Relaxed structures from a DFT study of an O vacancy near the interface of amorphous HfO2 on amorphous InGa3Zn2O8

They can include metastable forms and reference structures, such as a clean host or a free molecule. Learned potentials proposed many of the starting structures, and made any amorphous part.

A reaction's end (Ga30H2Hf40In10O159Zn20), relaxed in r2SCAN:
261
Lattice="11 0 0 0 11 0 0 0 25.96" pbc="T T T"
O 6.275 8.411 0.009
Ga 0.87 4.836 0.186
O 0.639 1.326 0.381
Ga 1.81 9.362 0.56
O 4.51 5.741 0.742
O 4.286 10.991 0.661
O 0.503 8.085 0.84
O 10.281 5.832 0.933
O 3.444 8.462 0.915
Zn 4.782 1.886 0.997
In 9.743 2.447 1.096
O 7.716 9.967 1.305
Zn 7.299 0.856 1.709
O 1.833 5.52 1.666
O 7.178 5.867 1.702
Zn 7.083 7.98 1.78
In 9.802 9.811 1.817
O 1.056 10.378 1.947
Ga 1.411 1.303 2.133
O 6.234 2.628 2.138
Zn 5.714 4.579 2.09
Ga 4.506 9.782 2.096
O 3.165 2.036 2.177
Ga 0.51 6.781 2.266
O 9.027 7.783 2.334
O 0.589 3.045 2.369
O 9.345 0.865 2.466
Ga 8.888 5.629 2.534
In 3.467 6.776 2.471
O 8.904 3.738 2.556
Zn 2.63 3.85 2.689
O 5.234 8.088 2.858
O 5.778 0.069 2.971
O 1.711 7.866 3.153
O 4.234 4.912 3.372
O 3.353 10.178 3.485
Zn 7.56 2.877 3.632
O 10.586 5.811 3.552
Zn 4.058 1.023 3.714
Ga 1.511 9.675 3.736
Ga 0.147 4.078 3.873
O 10.307 9.656 3.975
O 1.177 0.783 4.064
O 8.165 6.072 4.284
In 10.086 0.81 4.503
O 1.883 4.274 4.546
In 9.056 7.97 4.49
Ga 6.748 10.676 4.466
Ga 5.447 7.905 4.717
O 7.101 8.911 4.688
O 8.018 1.008 4.925
O 3.462 6.913 4.873
O 10.227 2.986 5.032
O 6.59 3.59 5.084
Ga 3.442 5.063 5.149
O 3.685 2.015 5.256
Ga 7.212 5.213 5.556
O 1.615 9.339 5.59
O 5.895 6.465 5.729
O 5.862 0.277 5.96
In 1.896 1.314 6.011
Ga 2.746 8.038 6.125
Zn 5.061 2.94 6.176
O 4.558 8.725 6.322
O 10.811 0.368 6.548
O 9.732 7.942 6.451
Zn 0.011 9.359 6.677
Ga 7.457 1.151 6.759
Ga 10.417 3.442 6.802
O 4.043 4.561 6.819
Ga 4.72 10.416 7.088
O 1.035 2.7 7.316
O 7.977 5.2 7.252
O 10.551 5.193 7.272
O 3.018 0.072 7.38
Zn 5.644 7.265 7.421
O 6.314 2.356 7.565
O 9.083 2.35 7.587
Ga 9.124 6.645 7.608
O 1.994 7.474 7.703
O 8.314 10.802 7.777
Ga 9.934 0.663 8.223
O 7.404 7.678 8.213
Zn 0.92 5.902 8.301
O 5.768 10.427 8.582
In 7.68 3.652 8.709
Ga 4.177 4.732 8.739
O 0.355 9.901 8.659
Ga 7.432 9.454 8.822
O 4.507 6.749 8.881
Ga 2.169 10.419 8.889
Zn 1.738 2.746 9.026
Zn 5.452 1.565 9.147
O 3.75 2.921 9.111
O 10.189 6.941 9.205
O 5.984 4.731 9.396
Ga 2.819 7.448 9.434
O 2.367 5.506 9.602
O 3.416 9.241 9.551
O 1.916 0.848 9.971
Ga 10.695 8.742 10.001
O 9.895 1.088 10.071
O 7.108 2.138 10.115
O 8.927 9.397 10.101
In 6.316 6.672 10.172
O 8.828 4.208 10.477
O 6.396 8.867 10.459
O 1.311 7.886 10.587
Ga 4.833 9.914 10.643
O 4.816 0.728 10.741
Ga 9.537 5.912 10.678
O 1.132 3.22 10.777
Ga 8.26 1.032 10.989
In 3.338 2.08 11.148
Zn 0.489 0.532 11.186
O 8.152 6.945 11.181
Ga 1.899 4.868 11.461
Ga 7.918 8.898 11.648
Zn 7.02 3.497 11.728
O 3.583 4.063 11.727
O 10.948 5.374 11.704
O 0.08 9.659 11.837
O 5.157 6.567 11.897
In 10.255 3.182 11.987
O 7.66 10.771 12.167
O 4.454 9.351 12.345
Ga 5.139 4.802 12.418
O 8.281 2.183 12.523
Ga 1.129 8.085 12.481
O 2.075 6.37 12.782
O 2.869 1.046 12.899
O 0.043 1.365 12.91
Zn 5.661 8.025 13.113
H 7.753 6.071 13.203
O 1.295 3.824 13.328
O 10.585 7.467 13.434
O 7.54 8.42 13.356
Zn 10.358 10.449 13.435
Zn 3.406 10.267 13.562
O 9.688 4.166 13.807
H 7.559 5.748 13.85
Hf 0.181 5.542 13.866
O 2.154 8.605 14.033
Hf 7.428 0.835 14.064
Hf 1.721 2.1 14.092
O 4.406 5.194 14.213
Zn 8.948 7.685 14.445
Hf 3.201 6.844 14.586
O 8.876 10.666 14.694
O 5.727 1.937 14.831
O 4.944 7.862 14.918
O 0.341 10.484 15.102
O 6.176 10.487 15.222
O 8.559 2.088 15.327
O 1.653 5.689 15.303
Hf 5.162 3.779 15.377
O 3.106 10.759 15.417
O 3.163 2.862 15.486
O 10.026 5.873 15.628
Hf 8.924 4.086 15.739
O 7.005 4.749 15.666
O 0.685 1.897 15.808
Hf 9.992 0.771 16.081
O 8.035 7.819 16.118
Hf 1.586 9.351 16.118
Hf 4.756 0.548 16.257
Hf 6.213 8.698 16.332
O 2.764 7.615 16.541
O 0.002 8.024 16.767
O 10.961 3.972 16.983
Hf 0.625 6.084 17.026
Hf 1.88 2.921 17.192
O 5.137 4.038 17.311
O 4.822 9.777 17.504
O 10.001 10.326 17.52
O 5.516 7.173 17.589
O 6.074 1.19 17.671
O 8.434 4.25 17.721
O 3.527 1.718 17.839
Hf 9.125 8.422 17.775
O 9.587 1.788 17.864
Hf 6.798 5.516 17.886
O 2.162 9.999 17.881
O 2.151 4.789 17.982
O 7.403 9.555 17.957
Hf 3.676 8.041 18.38
O 1.087 1.695 18.625
O 8.201 6.772 18.707
Hf 5.268 2.724 18.9
Hf 10.078 3.597 18.864
O 10.752 5.711 18.88
O 1.703 7.493 19.021
Hf 10.176 0.4 19.232
Hf 2.718 0.404 19.312
Hf 6.561 10.947 19.28
O 6.19 4.62 19.558
O 3.87 6.354 19.613
O 10.127 8.351 19.567
O 6.977 2.027 19.857
Hf 1.809 5.592 19.895
O 4.683 0.885 19.978
O 3.458 9.38 20.015
O 8.461 10.765 20.117
O 0.841 10.686 20.176
O 0.774 3.864 20.289
O 8.909 4.465 20.281
O 9.924 2.035 20.447
O 4.164 3.398 20.467
Hf 9.46 6.441 20.453
Hf 0.932 8.696 20.525
O 6.211 9.75 20.941
O 2.4 1.525 21.13
Hf 4.736 5.3 21.205
Hf 7.588 3.29 21.291
O 0.407 6.721 21.279
O 8.082 7.658 21.338
Hf 0.609 2.27 21.506
O 2.678 5.577 21.733
Hf 4.423 9.033 21.849
Hf 8.158 9.603 21.824
O 10.306 9.425 21.95
O 5.303 7.167 21.994
Hf 4.204 1.989 22.052
O 6.623 4.902 22.055
O 2.321 8.408 22.088
O 6.214 2.142 22.518
O 9.127 5.693 22.498
O 4.264 10.942 22.529
O 8.697 2.792 22.92
O 4.228 3.963 22.927
Hf 7.244 6.676 22.971
O 0.502 3.452 23.109
Hf 1.657 6.747 23.072
O 0.452 0.92 23.224
O 7.172 8.725 23.473
O 8.708 10.741 23.49
Hf 9.688 4.327 23.84
Hf 10.706 10.137 23.755
O 3.184 1.69 24.021
O 0.385 8.192 23.976
O 4.267 8.898 24.012
Hf 7.107 2.209 24.408
O 3.11 6.346 24.408
O 0.319 5.771 24.494
O 5.797 5.969 24.483
Hf 3.942 10.832 24.563
O 6.088 0.307 24.693
Hf 1.282 2.158 24.667
Hf 4.149 4.482 24.812
O 8.452 6.671 24.755
O 8.047 3.951 25.032
O 1.921 10.293 24.952
Hf 7.516 9.952 25.14
O 5.434 3.002 25.41
Hf 10.211 7.343 25.386
Hf 4.636 7.454 25.375
O 10.685 3.48 25.515
O 2.337 3.806 25.48
O 9.629 9.415 25.499
Zn 7.233 5.496 25.806
O 8.222 1.3 25.881

A reaction's end (Ga30H2Hf40In10O159Zn20), relaxed in r2SCAN:
261
Lattice="11 0 0 0 11 0 0 0 25.96" pbc="T T T"
O 6.321 8.383 0.017
Ga 0.884 4.838 0.209
O 0.639 1.317 0.354
Ga 1.837 9.336 0.55
O 4.523 5.738 0.738
O 4.298 10.986 0.658
O 0.624 7.977 0.773
O 3.482 8.458 0.919
Zn 4.774 1.888 0.988
O 10.281 5.815 0.952
In 9.724 2.447 1.078
O 7.698 9.963 1.345
Zn 7.282 0.86 1.728
O 1.848 5.501 1.696
O 7.196 5.876 1.701
Zn 7.103 7.973 1.805
In 9.792 9.842 1.833
O 1.033 10.349 1.914
Ga 1.403 1.297 2.108
O 6.225 2.622 2.14
Zn 5.732 4.581 2.096
Ga 4.522 9.775 2.097
O 3.16 2.028 2.167
Ga 0.516 6.77 2.273
O 9.09 7.797 2.307
O 0.587 3.038 2.358
O 9.344 0.879 2.469
O 8.887 3.718 2.549
Ga 8.907 5.599 2.522
In 3.475 6.779 2.476
Zn 2.655 3.842 2.693
O 5.249 8.083 2.872
O 5.776 0.064 2.993
O 1.702 7.864 3.164
O 4.256 4.914 3.374
O 3.342 10.175 3.456
Zn 7.561 2.852 3.638
O 10.592 5.793 3.561
Zn 4.054 1.014 3.701
Ga 1.503 9.677 3.721
Ga 0.183 4.067 3.875
O 1.185 0.773 4.036
O 10.326 9.666 3.98
O 8.157 6.085 4.249
In 10.1 0.821 4.504
O 1.915 4.271 4.545
In 9.095 7.957 4.469
Ga 6.761 10.656 4.474
Ga 5.482 7.89 4.728
O 7.136 8.893 4.671
O 8.029 0.995 4.925
O 3.48 6.919 4.865
O 10.247 2.979 5.023
O 6.591 3.584 5.077
Ga 3.471 5.069 5.152
O 3.704 1.968 5.269
Ga 7.227 5.207 5.527
O 1.659 9.379 5.585
O 5.904 6.444 5.739
O 5.904 0.228 5.995
In 1.923 1.228 6.01
Ga 2.788 8.068 6.109
Zn 5.074 2.914 6.178
O 4.603 8.705 6.341
O 9.8 7.914 6.414
O 10.836 0.351 6.539
Zn 0.042 9.35 6.666
Ga 7.492 1.105 6.77
Ga 10.468 3.418 6.794
O 4.068 4.548 6.818
Ga 4.769 10.382 7.138
O 8.015 5.192 7.208
O 10.584 5.172 7.247
O 1.077 2.657 7.294
O 3.064 0.039 7.41
Zn 5.703 7.222 7.454
O 6.346 2.325 7.555
O 9.127 2.316 7.565
Ga 9.143 6.65 7.583
O 2.044 7.504 7.691
O 8.356 10.771 7.793
Ga 9.974 0.638 8.234
Zn 0.953 5.929 8.233
O 7.471 7.673 8.164
In 7.729 3.632 8.631
O 5.819 10.402 8.634
Ga 4.213 4.71 8.739
O 0.382 9.906 8.657
Ga 7.475 9.409 8.842
O 4.558 6.722 8.92
Ga 2.209 10.393 8.915
Zn 1.791 2.708 8.995
O 3.792 2.897 9.095
Zn 5.489 1.582 9.167
O 10.243 6.953 9.158
O 6.036 4.692 9.373
Ga 2.86 7.448 9.424
O 2.382 5.518 9.546
O 3.471 9.231 9.581
O 1.949 0.828 9.984
Ga 10.72 8.733 9.988
O 9.925 1.065 10.089
O 7.186 2.122 10.098
O 8.951 9.376 10.12
O 9.019 4.147 10.322
In 6.308 6.584 10.281
O 6.426 8.787 10.479
Ga 9.609 5.885 10.608
O 1.347 7.906 10.572
Ga 4.905 9.914 10.661
O 4.85 0.74 10.755
O 1.227 3.21 10.754
Ga 8.284 0.953 11.006
O 8.211 6.889 11.116
Zn 0.526 0.485 11.194
In 3.355 2.095 11.158
Ga 1.936 4.913 11.386
Zn 7.346 3.544 11.541
O 3.639 4.133 11.586
O 0.028 5.377 11.634
Ga 7.962 8.8 11.668
O 0.078 9.652 11.839
In 10.362 3.144 11.923
O 5.132 6.564 12
H 6.812 4.888 12.071
O 7.682 10.684 12.189
O 4.55 9.402 12.389
O 8.277 2.123 12.518
Ga 1.142 8.098 12.47
Ga 4.984 4.841 12.61
O 2.095 6.388 12.769
O 2.896 1.07 12.908
O 0.056 1.346 12.899
H 5.43 3.392 13.231
Zn 5.696 8.041 13.181
O 1.318 3.795 13.318
O 10.604 7.462 13.395
O 7.61 8.237 13.365
Zn 10.327 10.424 13.442
O 9.67 4.205 13.648
Zn 3.432 10.29 13.57
Hf 0.208 5.54 13.8
O 2.14 8.675 14.014
Hf 7.398 0.811 14.075
Hf 1.717 2.076 14.119
O 4.266 5.272 14.34
Zn 8.991 7.566 14.525
Hf 3.163 6.925 14.624
O 8.855 10.667 14.717
O 5.703 1.827 14.94
O 4.927 7.902 14.96
O 0.317 10.533 15.103
O 6.953 4.669 15.172
O 8.536 2.097 15.295
Hf 5.131 3.739 15.3
O 1.614 5.736 15.282
O 6.18 10.432 15.252
O 3.079 10.805 15.422
O 3.117 2.887 15.499
Hf 8.778 4.131 15.523
O 9.99 5.877 15.531
O 0.652 1.929 15.831
Hf 9.962 0.813 16.087
Hf 1.559 9.414 16.136
O 8.021 7.791 16.186
Hf 4.759 0.51 16.303
Hf 6.209 8.685 16.375
O 2.709 7.668 16.56
O 10.952 8.054 16.748
O 10.987 4.025 16.987
Hf 0.585 6.108 16.988
Hf 1.856 2.968 17.203
O 5.343 4.02 17.253
O 8.367 4.364 17.522
O 4.787 9.744 17.517
O 9.993 10.38 17.549
O 5.476 7.167 17.619
O 6.056 1.162 17.73
Hf 9.12 8.478 17.81
O 3.525 1.775 17.871
O 9.536 1.841 17.865
O 2.138 10.068 17.891
O 2.158 4.854 17.972
Hf 6.779 5.595 18.005
O 7.385 9.588 18.003
Hf 3.642 8.076 18.402
O 1.057 1.726 18.636
Hf 10.004 3.665 18.781
O 10.713 5.777 18.848
O 8.174 6.85 18.77
Hf 5.273 2.757 18.89
O 1.678 7.552 19.04
Hf 2.698 0.457 19.339
Hf 10.169 0.475 19.25
Hf 6.572 10.983 19.348
O 6.109 4.709 19.598
O 10.118 8.396 19.594
O 3.836 6.407 19.657
O 6.973 2.087 19.872
Hf 1.786 5.643 19.884
O 4.677 0.914 20.02
O 3.438 9.421 20.032
O 8.785 4.52 20.14
O 0.705 3.925 20.241
O 0.823 10.731 20.192
O 8.47 10.81 20.169
Hf 9.462 6.455 20.445
O 9.863 2.119 20.462
O 4.158 3.415 20.461
Hf 0.918 8.74 20.556
O 6.225 9.766 21.003
O 2.368 1.597 21.139
Hf 4.713 5.305 21.229
Hf 7.646 3.297 21.332
O 0.4 6.753 21.283
O 8.111 7.671 21.371
Hf 0.575 2.361 21.5
O 2.641 5.56 21.734
Hf 4.412 9.037 21.857
Hf 8.183 9.613 21.866
Hf 4.205 1.998 22.039
O 5.322 7.173 22.01
O 10.322 9.462 21.976
O 6.616 4.883 22.072
O 2.323 8.411 22.109
O 9.121 5.598 22.402
O 6.223 2.144 22.519
O 4.224 10.947 22.523
O 4.223 3.97 22.929
O 8.695 2.809 22.99
Hf 7.26 6.652 22.951
O 0.475 3.503 23.117
Hf 1.652 6.742 23.079
O 0.448 0.948 23.217
O 7.272 8.684 23.538
O 8.727 10.754 23.532
Hf 10.727 10.162 23.784
Hf 9.644 4.397 23.919
O 3.178 1.699 24.03
O 0.347 8.187 23.964
O 4.306 8.909 24.016
Hf 7.106 2.185 24.416
O 3.135 6.359 24.395
O 0.337 5.78 24.52
O 5.824 5.964 24.487
Hf 1.272 2.188 24.648
Hf 3.935 10.843 24.559
O 6.08 0.29 24.674
O 8.554 6.454 24.684
Hf 4.152 4.484 24.818
O 1.923 10.262 24.938
O 8.055 3.876 25.145
Hf 7.524 9.97 25.177
O 5.428 2.993 25.405
Hf 10.22 7.351 25.405
Hf 4.666 7.455 25.37
O 10.696 3.487 25.527
O 2.345 3.819 25.485
O 9.643 9.399 25.547
Zn 7.221 5.461 25.816
O 8.207 1.231 25.888
